K3RbSeTe4 (Imm2)

This crystal was built from Rb4SeS4 (P-43m; itself a randomly generated crystal) by replacing 75% of the Rb by K in an ordered pattern, then replacing S by Te, then rearranging the K and Rb atoms into a pattern of space group Imm2.

GPAW relaxed the cell in PBE, with GPAW's PBE PAW data sets, plane waves to 500 eV, Gaussian smearing of 0.02 eV. That geometry also served for the hybrid PBE0 (VASP). A copy was also relaxed with the machine-learned potential MACE-MPA-0.

Computing times, on virtual CPUs of a shared server
Method | k-points | One run
PBE (GPAW) | 3×3×3 | 4.8 min on 6 CPUs
SCAN (VASP) | 3×3×3 | not given
PBE0 (VASP) | 2×2×2 | not given
MACE-MPA-0 | n/a | under 1 s on 1 CPU
One run is the wall time to compute the 18-atom cell from scratch, at fixed geometry with those k-points, plus any analysis of its bands, orbitals and charges, which differs between methods.

Spin-orbit coupling is left out of the properties listed below, though the crystal holds Te.

{"space_group": "Imm2 (No. 44)", "abc_angstrom": [10.3, 10.37, 14.631], "angles": [90, 90, 90], "sites": [["Te", "4c", 0.2763, 0, 0.1422], ["Te", "4c", 0.2806, 0, 0.6379], ["Te", "4d", 0, 0.2854, 0.8611], ["Te", "4d", 0, 0.2782, 0.3588], ["Se", "2b", 0.5, 0, 0.2516], ["Se", "2b", 0, 0.5, 0.2485], ["K", "4d", 0, 0.2312, 0.6133], ["K", "4d", 0, 0.2268, 0.1162], ["K", "4c", 0.2244, 0, 0.3857], ["Rb", "4c", 0.222, 0, 0.8902]]}

Property | PBE | PBE0 | MACE-MPA-0
Band gap (eV) | 0.93 | 1.80 | n/a
Formation energy (eV/atom) | −0.603 | n/a | −0.578
Volume per atom (Å³) | 43.41 | n/a | 45.39

In PBE the gap is nearly direct in this ordered cell; the valence edge is mainly Te p; the conduction edge is mainly Se p and Te p. Local-orbital PBEsol+D3 in the program SIESTA disagrees on the volume per atom, giving 39.54 Å³.

At 0 K, MACE-MPA-0 finds a vibration that is very soft or unstable.